Relaxed structures from a DFT study of these cases:
- (cyclopentadienyl)trimethoxohafnium adsorbed on Si(100)-(2×1), with one H on each dimer atom
- the reaction Si-H* + HfCp(OMe)3 → Si-OMe* + HfH(C5H5)(OMe)2 (HfCp(OMe)3 = (cyclopentadienyl)trimethoxohafnium) on Si(100)-(2×1), with one H on each dimer atom
- the reaction Si-H* + HfCp(OMe)3 → Si-Hf(C5H5)(OMe)2* + MeOH (HfCp(OMe)3 = (cyclopentadienyl)trimethoxohafnium) on Si(100)-(2×1), with one H on each dimer atom
- the reaction HfCp(OMe)3 → Hf(C5H5)(OMe)2* + OMe* (opening one of the surface's Si-Si bonds; HfCp(OMe)3 = (cyclopentadienyl)trimethoxohafnium) on Si(100)-(2×1), with one H on each dimer atom

They can include metastable forms and reference structures, such as a clean host or a free molecule. Learned potentials proposed many of the starting structures, and made any amorphous part.

A slab (C8H38HfO3Si56), relaxed in r2SCAN+rVV10 with the first 32 atoms held:
106
Lattice="10.8715 0 0 0 10.8715 0 0 0 32.5" pbc="T T F"
H 0.806 0.806 6.006
H 6.239 0.804 6
H 1.912 1.912 6.006
H 7.35 1.914 6
H 3.524 3.524 6.006
H 8.957 3.522 6
H 4.63 4.63 6.006
H 10.068 4.632 6
H 0.804 6.239 6
H 6.242 6.242 6.006
H 7.348 7.348 6.006
H 1.914 7.35 6
H 3.522 8.957 6
H 8.959 8.959 6.006
H 4.632 10.068 6
H 10.066 10.066 6.006
Si 0 0 6.928
Si 5.436 0 6.928
Si 2.718 2.718 6.928
Si 8.154 2.718 6.928
Si 0 5.436 6.928
Si 5.436 5.436 6.928
Si 2.718 8.154 6.928
Si 8.154 8.154 6.928
Si 4.077 1.359 8.287
Si 9.513 1.359 8.287
Si 1.359 4.077 8.287
Si 6.795 4.077 8.287
Si 4.077 6.795 8.287
Si 9.513 6.795 8.287
Si 1.359 9.513 8.287
Si 6.795 9.513 8.287
Si 8.13 0.024 9.643
Si 5.459 2.695 9.644
Si 10.849 2.742 9.644
Si 8.179 5.412 9.643
Si 2.695 5.458 9.644
Si 0.023 8.13 9.644
Si 5.413 8.178 9.643
Si 2.741 10.85 9.643
Si 1.36 1.361 10.918
Si 4.077 4.076 10.919
Si 6.796 6.794 10.914
Si 9.511 9.513 10.916
Si 6.795 1.36 11.086
Si 9.513 4.076 11.086
Si 1.358 6.793 11.084
Si 4.077 9.514 11.083
Si 10.87 0.001 12.229
Si 2.717 2.719 12.236
Si 5.44 5.435 12.23
Si 8.153 8.152 12.231
Si 5.435 0.002 12.485
Si 8.153 2.72 12.488
Si 0.001 5.433 12.488
Si 2.719 8.152 12.48
Si 9.59 1.284 13.725
Si 4.003 1.44 13.729
Si 1.439 4.002 13.733
Si 6.717 4.155 13.729
Si 4.156 6.718 13.717
Si 9.433 6.868 13.724
Si 6.867 9.432 13.722
Si 1.282 9.586 13.716
Si 2.21 0.502 14.935
Si 0.508 2.208 14.947
Si 3.232 4.936 14.946
Si 7.644 5.946 14.948
Si 5.939 7.644 14.945
Si 10.366 8.657 14.938
Si 8.664 10.358 14.928
Si 4.931 3.228 14.953
H 2.584 0.107 16.325
H 0.132 2.58 16.345
H 5.315 2.849 16.344
H 2.856 5.338 16.333
H 8.021 5.583 16.344
H 5.556 8.017 16.338
H 10.742 8.289 16.336
H 8.288 10.732 16.321
H 7.972 2.756 16.509
H 5.656 10.688 16.919
H 2.779 2.784 17.114
C 8.216 2.7 17.581
H 8.841 1.811 17.733
H 8.814 3.583 17.835
C 5.629 10.585 17.995
C 2.734 2.731 18.212
O 7.063 2.653 18.352
H 3.448 10.59 18.443
H 2.134 1.85 18.475
H 7.789 10.52 18.546
H 2.206 3.624 18.566
O 4.008 2.667 18.756
C 4.466 10.53 18.799
C 6.754 10.496 18.853
Hf 5.637 1.815 19.351
C 4.869 10.427 20.149
C 6.286 10.401 20.181
H 4.214 10.385 21.007
H 6.9 10.341 21.067
O 5.872 2.434 21.16
C 6.015 2.286 22.535
H 6.006 1.228 22.828
H 6.961 2.723 22.872
H 5.199 2.791 23.064

A slab (C8H38HfO3Si56), relaxed in r2SCAN+rVV10 with the first 32 atoms held:
106
Lattice="10.8715 0 0 0 10.8715 0 0 0 32.5" pbc="T T F"
H 0.806 0.806 6.006
H 6.239 0.804 6
H 1.912 1.912 6.006
H 7.35 1.914 6
H 3.524 3.524 6.006
H 8.957 3.522 6
H 4.63 4.63 6.006
H 10.068 4.632 6
H 0.804 6.239 6
H 6.242 6.242 6.006
H 7.348 7.348 6.006
H 1.914 7.35 6
H 3.522 8.957 6
H 8.959 8.959 6.006
H 4.632 10.068 6
H 10.066 10.066 6.006
Si 0 0 6.928
Si 5.436 0 6.928
Si 2.718 2.718 6.928
Si 8.154 2.718 6.928
Si 0 5.436 6.928
Si 5.436 5.436 6.928
Si 2.718 8.154 6.928
Si 8.154 8.154 6.928
Si 4.077 1.359 8.287
Si 9.513 1.359 8.287
Si 1.359 4.077 8.287
Si 6.795 4.077 8.287
Si 4.077 6.795 8.287
Si 9.513 6.795 8.287
Si 1.359 9.513 8.287
Si 6.795 9.513 8.287
Si 8.132 0.023 9.643
Si 5.459 2.697 9.643
Si 10.849 2.74 9.643
Si 8.175 5.413 9.644
Si 2.695 5.461 9.644
Si 0.027 8.131 9.643
Si 5.411 8.177 9.644
Si 2.741 10.845 9.644
Si 1.359 1.355 10.916
Si 4.078 4.082 10.918
Si 6.791 6.794 10.918
Si 9.518 9.514 10.916
Si 6.793 1.358 11.081
Si 9.515 4.079 11.081
Si 1.364 6.799 11.088
Si 4.073 9.507 11.087
Si 2.72 2.714 12.224
Si 5.428 5.444 12.242
Si 8.159 8.152 12.223
Si 0.002 10.87 12.239
Si 8.152 2.721 12.477
Si 0.005 5.439 12.48
Si 2.721 8.151 12.505
Si 5.433 10.868 12.478
Si 9.585 1.289 13.721
Si 4.004 1.436 13.717
Si 1.444 4.003 13.711
Si 6.718 4.155 13.715
Si 9.435 6.869 13.719
Si 6.87 9.429 13.708
Si 1.281 9.592 13.744
Si 4.155 6.717 13.761
Si 2.206 0.529 14.942
Si 0.502 2.226 14.933
Si 4.943 3.214 14.941
Si 7.656 5.932 14.942
Si 10.342 8.669 14.942
Si 8.645 10.373 14.931
Si 3.228 4.904 14.956
Si 5.966 7.649 14.955
H 2.578 0.19 16.348
H 0.131 2.608 16.33
H 5.348 2.816 16.318
H 2.815 5.227 16.35
H 8.054 5.523 16.318
H 5.632 8.069 16.342
H 8.263 10.744 16.327
H 10.679 8.301 16.35
H 3.299 8.722 16.463
H 2.049 7.467 16.582
C 2.774 8.054 17.158
O 3.672 7.222 17.806
H 7.862 7.99 17.817
H 3.002 3.053 17.885
H 2.217 8.679 17.868
O 6.57 6.552 18.516
H 8.622 6.554 18.527
H 4.429 2.315 18.635
O 4.428 4.366 18.568
C 7.775 7.243 18.617
C 3.738 3.163 18.692
Hf 4.743 6.212 19.038
H 3.202 3.107 19.649
H 7.856 7.765 19.579
H 2.84 8.259 20.498
C 3.545 7.509 20.825
H 5.461 8.642 20.924
H 2.292 5.672 20.959
C 4.927 7.711 21.043
C 3.258 6.145 21.06
C 4.464 5.505 21.442
C 5.493 6.469 21.429
H 6.536 6.289 21.644
H 4.58 4.456 21.67

A slab (C8H38HfO3Si56), relaxed in r2SCAN+rVV10 with the first 32 atoms held:
106
Lattice="10.8715 0 0 0 10.8715 0 0 0 32.5" pbc="T T F"
H 0.806 0.806 6.006
H 6.239 0.804 6
H 1.912 1.912 6.006
H 7.35 1.914 6
H 3.524 3.524 6.006
H 8.957 3.522 6
H 4.63 4.63 6.006
H 10.068 4.632 6
H 0.804 6.239 6
H 6.242 6.242 6.006
H 7.348 7.348 6.006
H 1.914 7.35 6
H 3.522 8.957 6
H 8.959 8.959 6.006
H 4.632 10.068 6
H 10.066 10.066 6.006
Si 0 0 6.928
Si 5.436 0 6.928
Si 2.718 2.718 6.928
Si 8.154 2.718 6.928
Si 0 5.436 6.928
Si 5.436 5.436 6.928
Si 2.718 8.154 6.928
Si 8.154 8.154 6.928
Si 4.077 1.359 8.287
Si 9.513 1.359 8.287
Si 1.359 4.077 8.287
Si 6.795 4.077 8.287
Si 4.077 6.795 8.287
Si 9.513 6.795 8.287
Si 1.359 9.513 8.287
Si 6.795 9.513 8.287
Si 8.131 0.023 9.644
Si 5.458 2.697 9.644
Si 10.848 2.742 9.643
Si 8.177 5.413 9.645
Si 2.694 5.459 9.644
Si 0.025 8.129 9.643
Si 5.413 8.177 9.643
Si 2.742 10.848 9.644
Si 1.361 1.362 10.915
Si 4.076 4.079 10.92
Si 6.793 6.794 10.918
Si 9.514 9.511 10.915
Si 6.796 1.362 11.083
Si 9.513 4.077 11.086
Si 1.358 6.793 11.086
Si 4.078 9.512 11.084
Si 0.001 0.001 12.226
Si 2.717 2.719 12.235
Si 5.432 5.439 12.238
Si 8.158 8.149 12.23
Si 5.438 0.002 12.481
Si 8.152 2.721 12.487
Si 10.87 5.434 12.49
Si 2.719 8.151 12.484
Si 9.59 1.281 13.72
Si 4.003 1.436 13.724
Si 1.436 4 13.732
Si 6.717 4.158 13.728
Si 4.149 6.72 13.735
Si 9.432 6.866 13.731
Si 6.877 9.439 13.714
Si 1.282 9.588 13.715
Si 2.212 0.503 14.935
Si 0.511 2.201 14.939
Si 4.93 3.224 14.946
Si 5.947 7.657 14.935
Si 10.371 8.655 14.934
Si 8.665 10.362 14.938
Si 3.225 4.925 14.954
Si 7.637 5.949 14.953
H 2.578 0.138 16.336
H 0.142 2.543 16.344
H 5.309 2.845 16.34
H 2.843 5.289 16.349
H 10.746 5.325 16.341
H 5.599 8.055 16.332
H 10.778 8.27 16.315
H 8.28 10.75 16.328
H 7.974 5.591 16.358
H 2.766 8.168 16.462
H 9.743 4.334 17.418
C 10.516 5.109 17.397
C 2.967 8.118 17.542
H 3.73 7.351 17.707
H 0.554 4.693 17.853
H 3.376 9.086 17.854
H 10.544 10.373 17.915
O 10.064 6.262 18.051
H 8.388 8.773 18.06
O 1.81 7.811 18.244
C 10.193 9.854 18.795
C 9.053 9.022 18.874
Hf 0.177 7.51 19.195
C 10.811 9.872 20.07
C 8.965 8.523 20.195
H 0.844 10.404 20.327
H 8.215 7.839 20.564
O 0.734 6.406 20.664
C 10.05 9.052 20.934
H 0.462 4.855 21.975
C 0.789 5.899 21.959
H 10.274 8.846 21.97
H 1.812 5.944 22.346
H 0.141 6.468 22.637

A slab (C8H38HfO3Si56), relaxed in r2SCAN+rVV10 with the first 32 atoms held:
106
Lattice="10.8715 0 0 0 10.8715 0 0 0 32.5" pbc="T T F"
H 0.806 0.806 6.006
H 6.239 0.804 6
H 1.912 1.912 6.006
H 7.35 1.914 6
H 3.524 3.524 6.006
H 8.957 3.522 6
H 4.63 4.63 6.006
H 10.068 4.632 6
H 0.804 6.239 6
H 6.242 6.242 6.006
H 7.348 7.348 6.006
H 1.914 7.35 6
H 3.522 8.957 6
H 8.959 8.959 6.006
H 4.632 10.068 6
H 10.066 10.066 6.006
Si 0 0 6.928
Si 5.436 0 6.928
Si 2.718 2.718 6.928
Si 8.154 2.718 6.928
Si 0 5.436 6.928
Si 5.436 5.436 6.928
Si 2.718 8.154 6.928
Si 8.154 8.154 6.928
Si 4.077 1.359 8.287
Si 9.513 1.359 8.287
Si 1.359 4.077 8.287
Si 6.795 4.077 8.287
Si 4.077 6.795 8.287
Si 9.513 6.795 8.287
Si 1.359 9.513 8.287
Si 6.795 9.513 8.287
Si 8.129 0.023 9.641
Si 5.456 2.694 9.641
Si 10.853 2.74 9.643
Si 8.172 5.417 9.646
Si 2.697 5.457 9.645
Si 0.03 8.124 9.64
Si 5.409 8.182 9.645
Si 2.74 10.852 9.647
Si 1.366 1.367 10.928
Si 4.075 4.073 10.92
Si 6.779 6.792 10.923
Si 9.514 9.505 10.903
Si 6.789 1.357 11.079
Si 9.522 4.082 11.077
Si 1.371 6.8 11.087
Si 4.073 9.517 11.089
Si 5.422 5.428 12.244
Si 8.153 8.154 12.22
Si 0.003 10.859 12.217
Si 2.722 2.731 12.258
Si 5.427 0.009 12.492
Si 8.16 2.716 12.458
Si 0.013 5.438 12.482
Si 2.743 8.139 12.498
Si 9.574 1.266 13.689
Si 6.744 4.152 13.702
Si 9.444 6.876 13.71
Si 6.863 9.429 13.71
Si 1.29 9.587 13.717
Si 4.012 1.46 13.757
Si 1.428 4.01 13.753
Si 4.12 6.653 13.766
Si 2.197 0.517 14.939
Si 0.473 2.196 14.907
Si 4.975 3.264 14.949
Si 7.663 5.939 14.922
Si 5.95 7.624 14.91
Si 10.35 8.677 14.924
Si 8.643 10.367 14.923
Si 3.151 4.876 15.14
H 2.922 7.78 15.74
H 2.533 0.126 16.344
H 0.05 2.544 16.294
H 5.415 2.855 16.317
H 8.036 5.563 16.322
H 5.641 8.013 16.32
H 10.686 8.303 16.334
H 8.279 10.752 16.321
H 2.647 3.731 16.369
O 2.763 5.863 16.54
C 2.774 7.287 16.702
H 1.805 7.589 17.099
H 10.717 4.722 17.409
H 3.575 7.561 17.387
H 4.529 0.985 17.737
Hf 2.944 4.415 18.221
C 0.399 4.594 18.328
H 0.498 2.38 18.544
O 3.891 2.779 18.493
C 4.154 1.423 18.669
O 4.387 5.592 18.759
H 6.319 6.269 18.848
C 0.737 3.36 18.929
H 0.848 6.689 18.938
H 3.248 0.881 18.963
C 0.936 5.63 19.126
H 4.913 1.283 19.446
H 6.076 4.599 19.403
C 5.637 5.603 19.387
C 1.49 3.632 20.094
C 1.619 5.037 20.216
H 5.551 5.963 20.419
H 1.919 2.896 20.757
H 2.151 5.563 20.994

A slab (C8H38HfO3Si56), relaxed in r2SCAN+rVV10 with the first 32 atoms held:
106
Lattice="10.8715 0 0 0 10.8715 0 0 0 32.5" pbc="T T F"
H 0.806 0.806 6.006
H 6.239 0.804 6
H 1.912 1.912 6.006
H 7.35 1.914 6
H 3.524 3.524 6.006
H 8.957 3.522 6
H 4.63 4.63 6.006
H 10.068 4.632 6
H 0.804 6.239 6
H 6.242 6.242 6.006
H 7.348 7.348 6.006
H 1.914 7.35 6
H 3.522 8.957 6
H 8.959 8.959 6.006
H 4.632 10.068 6
H 10.066 10.066 6.006
Si 0 0 6.928
Si 5.436 0 6.928
Si 2.718 2.718 6.928
Si 8.154 2.718 6.928
Si 0 5.436 6.928
Si 5.436 5.436 6.928
Si 2.718 8.154 6.928
Si 8.154 8.154 6.928
Si 4.077 1.359 8.287
Si 9.513 1.359 8.287
Si 1.359 4.077 8.287
Si 6.795 4.077 8.287
Si 4.077 6.795 8.287
Si 9.513 6.795 8.287
Si 1.359 9.513 8.287
Si 6.795 9.513 8.287
Si 8.13 0.024 9.643
Si 5.459 2.696 9.644
Si 10.847 2.743 9.644
Si 8.177 5.413 9.644
Si 2.695 5.458 9.644
Si 0.025 8.129 9.643
Si 5.414 8.176 9.644
Si 2.741 10.848 9.643
Si 1.359 1.36 10.914
Si 4.077 4.078 10.92
Si 6.796 6.794 10.92
Si 9.512 9.51 10.913
Si 6.795 1.362 11.084
Si 9.512 4.079 11.087
Si 1.358 6.792 11.085
Si 4.077 9.512 11.083
Si 10.869 0 12.223
Si 2.717 2.717 12.232
Si 5.436 5.437 12.237
Si 8.159 8.152 12.234
Si 5.437 0.002 12.48
Si 8.152 2.722 12.488
Si 10.87 5.436 12.492
Si 2.719 8.149 12.482
Si 9.59 1.281 13.718
Si 4 1.433 13.722
Si 1.438 3.999 13.728
Si 6.716 4.157 13.734
Si 4.153 6.718 13.73
Si 9.438 6.873 13.738
Si 6.874 9.439 13.717
Si 1.278 9.585 13.71
Si 2.213 0.491 14.932
Si 0.513 2.199 14.935
Si 4.922 3.223 14.946
Si 5.94 7.662 14.943
Si 10.367 8.67 14.946
Si 8.66 10.368 14.939
Si 3.22 4.93 14.952
Si 7.64 5.952 14.952
H 2.586 0.097 16.323
H 0.131 2.563 16.331
H 5.298 2.831 16.339
H 2.835 5.309 16.342
H 8.01 5.574 16.35
H 5.564 8.065 16.329
H 10.759 8.319 16.341
H 8.28 10.75 16.332
H 0.159 5.548 16.458
H 5.323 5.567 17.109
H 2.761 2.36 17.431
C 10.772 5.443 17.522
H 10.186 4.521 17.635
H 10.131 6.289 17.794
C 5.367 5.502 18.206
O 1.043 5.421 18.308
C 2.626 2.454 18.499
H 5.926 4.592 18.461
H 5.937 6.367 18.564
H 0.41 2.46 18.723
O 4.093 5.493 18.751
C 1.387 2.501 19.182
H 4.718 2.564 19.252
C 3.659 2.556 19.461
Hf 2.45 4.761 19.452
C 1.653 2.651 20.56
C 3.06 2.686 20.733
O 2.189 5.682 21.123
H 0.916 2.742 21.344
H 3.581 2.809 21.671
C 2.003 5.777 22.498
H 1.123 6.39 22.724
H 1.856 4.789 22.953
H 2.873 6.244 22.972

A slab (C8H38HfO3Si56), relaxed in r2SCAN+rVV10 with the first 32 atoms held:
106
Lattice="10.8715 0 0 0 10.8715 0 0 0 32.5" pbc="T T F"
H 0.806 0.806 6.006
H 6.239 0.804 6
H 1.912 1.912 6.006
H 7.35 1.914 6
H 3.524 3.524 6.006
H 8.957 3.522 6
H 4.63 4.63 6.006
H 10.068 4.632 6
H 0.804 6.239 6
H 6.242 6.242 6.006
H 7.348 7.348 6.006
H 1.914 7.35 6
H 3.522 8.957 6
H 8.959 8.959 6.006
H 4.632 10.068 6
H 10.066 10.066 6.006
Si 0 0 6.928
Si 5.436 0 6.928
Si 2.718 2.718 6.928
Si 8.154 2.718 6.928
Si 0 5.436 6.928
Si 5.436 5.436 6.928
Si 2.718 8.154 6.928
Si 8.154 8.154 6.928
Si 4.077 1.359 8.287
Si 9.513 1.359 8.287
Si 1.359 4.077 8.287
Si 6.795 4.077 8.287
Si 4.077 6.795 8.287
Si 9.513 6.795 8.287
Si 1.359 9.513 8.287
Si 6.795 9.513 8.287
Si 8.131 0.025 9.641
Si 5.46 2.698 9.641
Si 10.844 2.745 9.646
Si 8.174 5.414 9.646
Si 2.697 5.457 9.645
Si 0.03 8.124 9.64
Si 5.414 8.173 9.643
Si 2.737 10.854 9.647
Si 1.362 1.376 10.924
Si 4.081 4.078 10.921
Si 6.788 6.789 10.927
Si 9.521 9.512 10.902
Si 6.797 1.366 11.079
Si 9.509 4.081 11.089
Si 1.355 6.783 11.087
Si 4.073 9.505 11.076
Si 0 0.002 12.221
Si 2.726 2.733 12.247
Si 8.167 8.152 12.217
Si 5.424 5.432 12.257
Si 8.145 2.727 12.492
Si 0.015 5.412 12.498
Si 2.716 8.143 12.48
Si 5.438 10.867 12.459
Si 9.597 1.291 13.71
Si 4.003 1.412 13.705
Si 4.145 6.728 13.749
Si 9.439 6.864 13.716
Si 6.89 9.453 13.689
Si 1.279 9.582 13.71
Si 1.499 4.034 13.769
Si 6.694 4.143 13.757
Si 2.215 0.491 14.924
Si 0.529 2.204 14.912
Si 7.638 5.957 14.938
Si 5.959 7.681 14.904
Si 10.35 8.674 14.924
Si 8.66 10.382 14.923
Si 4.89 3.184 14.951
Si 3.277 5.008 15.137
H 0.374 5.254 15.746
H 2.591 0.117 16.324
H 0.136 2.511 16.321
H 5.297 2.748 16.32
H 8.028 5.623 16.344
H 5.614 8.102 16.292
H 10.724 8.335 16.333
H 8.274 10.746 16.322
H 4.429 5.522 16.358
O 2.295 5.405 16.539
C 0.872 5.377 16.709
H 0.566 6.331 17.136
H 0.609 4.556 17.374
H 3.467 8.343 17.378
H 7.168 3.642 17.724
Hf 3.753 5.251 18.213
C 3.579 7.796 18.304
O 5.392 4.315 18.493
H 5.788 7.68 18.551
C 6.738 4.005 18.664
O 2.589 3.803 18.764
H 1.471 7.375 18.89
C 4.801 7.453 18.925
H 1.92 1.876 18.96
H 7.306 4.886 18.983
C 2.526 7.276 19.092
H 6.852 3.222 19.42
H 3.601 2.147 19.468
C 2.596 2.583 19.451
C 4.506 6.71 20.091
C 3.098 6.597 20.195
H 2.257 2.719 20.485
H 5.228 6.278 20.766
H 2.556 6.078 20.971

A slab (CH26OSi56), relaxed in r2SCAN+rVV10 with the first 32 atoms held:
84
Lattice="10.8715 0 0 0 10.8715 0 0 0 32.5" pbc="T T F"
H 0.806 0.806 6.005
H 6.239 0.804 6
H 1.912 1.912 6.005
H 7.35 1.914 6
H 3.524 3.524 6.005
H 8.957 3.522 6
H 4.63 4.63 6.005
H 10.068 4.632 6
H 0.804 6.239 6
H 6.242 6.242 6.005
H 7.348 7.348 6.005
H 1.914 7.35 6
H 3.522 8.957 6
H 8.959 8.959 6.005
H 4.632 10.068 6
H 10.066 10.066 6.005
Si 0 0 6.928
Si 5.436 0 6.928
Si 2.718 2.718 6.928
Si 8.154 2.718 6.928
Si 0 5.436 6.928
Si 5.436 5.436 6.928
Si 2.718 8.154 6.928
Si 8.154 8.154 6.928
Si 4.077 1.359 8.287
Si 9.513 1.359 8.287
Si 1.359 4.077 8.287
Si 6.795 4.077 8.287
Si 4.077 6.795 8.287
Si 9.513 6.795 8.287
Si 1.359 9.513 8.287
Si 6.795 9.513 8.287
Si 8.131 0.023 9.644
Si 5.459 2.695 9.643
Si 10.848 2.74 9.644
Si 8.176 5.414 9.643
Si 2.695 5.458 9.643
Si 0.024 8.13 9.643
Si 5.414 8.177 9.643
Si 2.739 10.85 9.643
Si 1.356 1.357 10.92
Si 4.077 4.076 10.918
Si 6.797 6.797 10.92
Si 9.514 9.512 10.917
Si 6.795 1.36 11.084
Si 9.509 4.075 11.08
Si 1.36 6.794 11.084
Si 4.078 9.516 11.08
Si 2.718 2.716 12.233
Si 5.437 5.436 12.233
Si 8.159 8.155 12.237
Si 10.869 10.867 12.239
Si 5.436 0 12.484
Si 8.154 2.717 12.486
Si 10.87 5.43 12.479
Si 2.724 8.155 12.479
Si 9.582 1.279 13.731
Si 4 1.436 13.729
Si 1.431 3.997 13.722
Si 6.718 4.154 13.729
Si 4.157 6.723 13.722
Si 9.442 6.863 13.723
Si 6.875 9.442 13.726
Si 1.291 9.584 13.723
Si 2.21 0.505 14.946
Si 0.506 2.208 14.944
Si 4.914 3.24 14.941
Si 3.214 4.94 14.935
Si 7.648 5.944 14.945
Si 5.947 7.649 14.943
Si 10.392 8.633 14.946
Si 8.693 10.329 14.954
H 2.59 0.128 16.34
H 6.372 0.526 16.329
H 0.132 2.588 16.339
H 5.267 2.887 16.349
H 2.839 5.314 16.331
H 8.025 5.565 16.34
H 5.567 8.026 16.337
H 10.764 8.261 16.343
H 7.633 1.776 16.465
O 8.321 10.683 16.526
C 7.325 0.782 16.811
H 7.176 0.813 17.89

A molecule (C7H12HfO2), relaxed in r2SCAN+rVV10:
22
C7H12HfO2
H 0.171 1.555 -1.837
Hf 0.245 0.309 -0.486
C -2.075 -0.527 -0.032
C -1.377 -0.455 1.201
C -1.161 0.916 1.498
C -1.683 1.678 0.435
C -2.247 0.786 -0.512
H -2.379 -1.434 -0.533
H -1.092 -1.292 1.821
H -0.648 1.301 2.367
H -1.639 2.752 0.338
H -2.706 1.069 -1.446
C 0.606 -2.583 -1.975
O 0.636 -1.3 -1.432
H 0.748 -2.537 -3.058
H -0.353 -3.072 -1.773
H 1.405 -3.198 -1.549
C 2.741 1.219 1.429
O 1.811 0.826 0.47
H 3.3 2.091 1.077
H 3.453 0.412 1.628
H 2.246 1.484 2.37

A slab (CH26OSi56), relaxed in r2SCAN+rVV10 with the first 32 atoms held:
84
Lattice="10.8715 0 0 0 10.8715 0 0 0 32.5" pbc="T T F"
H 0.806 0.806 6.005
H 6.239 0.804 6
H 1.912 1.912 6.005
H 7.35 1.914 6
H 3.524 3.524 6.005
H 8.957 3.522 6
H 4.63 4.63 6.005
H 10.068 4.632 6
H 0.804 6.239 6
H 6.242 6.242 6.005
H 7.348 7.348 6.005
H 1.914 7.35 6
H 3.522 8.957 6
H 8.959 8.959 6.005
H 4.632 10.068 6
H 10.066 10.066 6.005
Si 0 0 6.928
Si 5.436 0 6.928
Si 2.718 2.718 6.928
Si 8.154 2.718 6.928
Si 0 5.436 6.928
Si 5.436 5.436 6.928
Si 2.718 8.154 6.928
Si 8.154 8.154 6.928
Si 4.077 1.359 8.287
Si 9.513 1.359 8.287
Si 1.359 4.077 8.287
Si 6.795 4.077 8.287
Si 4.077 6.795 8.287
Si 9.513 6.795 8.287
Si 1.359 9.513 8.287
Si 6.795 9.513 8.287
Si 8.131 0.023 9.645
Si 5.459 2.695 9.644
Si 10.848 2.74 9.644
Si 8.176 5.415 9.643
Si 2.695 5.459 9.644
Si 0.024 8.13 9.644
Si 5.414 8.178 9.644
Si 2.739 10.85 9.643
Si 1.356 1.357 10.921
Si 4.077 4.076 10.918
Si 6.797 6.798 10.92
Si 9.514 9.512 10.917
Si 6.794 1.36 11.085
Si 9.509 4.076 11.081
Si 1.36 6.794 11.084
Si 4.078 9.517 11.081
Si 2.718 2.717 12.234
Si 5.438 5.436 12.234
Si 8.159 8.155 12.239
Si 10.87 10.867 12.238
Si 5.436 0 12.486
Si 8.154 2.718 12.485
Si 10.87 5.43 12.48
Si 2.724 8.155 12.48
Si 9.583 1.279 13.729
Si 4 1.436 13.73
Si 1.431 3.997 13.723
Si 6.718 4.154 13.729
Si 4.157 6.723 13.722
Si 9.442 6.863 13.724
Si 6.874 9.443 13.73
Si 1.291 9.584 13.725
Si 2.21 0.506 14.947
Si 0.505 2.207 14.944
Si 4.914 3.24 14.942
Si 3.214 4.94 14.935
Si 7.648 5.944 14.946
Si 5.947 7.649 14.944
Si 10.392 8.633 14.947
Si 8.694 10.331 14.954
H 2.589 0.13 16.341
H 0.13 2.587 16.338
H 5.267 2.888 16.349
H 2.84 5.315 16.332
H 8.025 5.565 16.341
H 5.567 8.023 16.338
H 10.764 8.262 16.344
H 6.382 0.542 16.386
H 7.654 1.789 16.408
O 8.332 10.693 16.527
C 7.356 0.813 16.813
H 7.259 0.893 17.895

A slab (C7H34HfO2Si56), relaxed in r2SCAN+rVV10 with the first 32 atoms held:
100
Lattice="10.8715 0 0 0 10.8715 0 0 0 32.5" pbc="T T F"
H 0.806 0.806 6.006
H 6.239 0.804 6
H 1.912 1.912 6.006
H 7.35 1.914 6
H 3.524 3.524 6.006
H 8.957 3.522 6
H 4.63 4.63 6.006
H 10.068 4.632 6
H 0.804 6.239 6
H 6.242 6.242 6.006
H 7.348 7.348 6.006
H 1.914 7.35 6
H 3.522 8.957 6
H 8.959 8.959 6.006
H 4.632 10.068 6
H 10.066 10.066 6.006
Si 0 0 6.928
Si 5.436 0 6.928
Si 2.718 2.718 6.928
Si 8.154 2.718 6.928
Si 0 5.436 6.928
Si 5.436 5.436 6.928
Si 2.718 8.154 6.928
Si 8.154 8.154 6.928
Si 4.077 1.359 8.287
Si 9.513 1.359 8.287
Si 1.359 4.077 8.287
Si 6.795 4.077 8.287
Si 4.077 6.795 8.287
Si 9.513 6.795 8.287
Si 1.359 9.513 8.287
Si 6.795 9.513 8.287
Si 8.132 0.022 9.641
Si 5.458 2.697 9.644
Si 10.848 2.744 9.646
Si 8.176 5.412 9.643
Si 2.695 5.458 9.645
Si 0.028 8.127 9.642
Si 5.409 8.178 9.646
Si 2.74 10.85 9.643
Si 1.361 1.362 10.917
Si 4.076 4.078 10.923
Si 6.792 6.792 10.916
Si 9.518 9.511 10.909
Si 6.796 1.36 11.077
Si 9.516 4.085 11.088
Si 1.362 6.791 11.088
Si 4.067 9.51 11.088
Si 2.717 2.719 12.24
Si 5.432 5.439 12.24
Si 8.167 8.143 12.218
Si 0.008 10.864 12.225
Si 5.435 0.001 12.472
Si 8.155 2.718 12.478
Si 0 5.445 12.498
Si 2.707 8.154 12.499
Si 9.591 1.275 13.705
Si 4.005 1.429 13.727
Si 1.437 4.003 13.738
Si 6.722 4.15 13.723
Si 4.147 6.72 13.742
Si 9.46 6.907 13.737
Si 6.881 9.435 13.687
Si 1.244 9.567 13.738
Si 2.211 0.483 14.926
Si 0.515 2.187 14.925
Si 4.934 3.221 14.945
Si 7.664 5.947 14.919
Si 5.971 7.648 14.911
Si 8.67 10.347 14.905
Si 3.23 4.923 14.961
Si 10.378 8.645 15.064
H 2.569 0.126 16.337
H 0.143 2.517 16.334
H 5.316 2.843 16.341
H 7.997 5.599 16.334
H 5.668 8.039 16.319
H 8.209 10.794 16.257
H 2.855 5.287 16.362
H 9.701 4.268 17.28
H 3.87 9.108 17.43
O 2.169 7.97 17.54
O 10.7 6.019 17.626
Hf 0.27 7.868 17.585
H 10.158 0.043 17.657
H 4.093 7.446 18.007
C 3.428 8.313 18.037
H 8.225 9.08 17.97
C 10.249 4.777 18.077
C 10.183 10.082 18.344
H 0.224 4.149 18.37
C 9.157 9.113 18.515
H 9.579 4.896 18.936
H 3.353 8.664 19.073
C 0.365 9.762 19.223
H 1.301 10.294 19.31
C 9.581 8.197 19.498
H 9.034 7.33 19.837
C 0.009 8.581 19.923
H 0.613 8.072 20.661
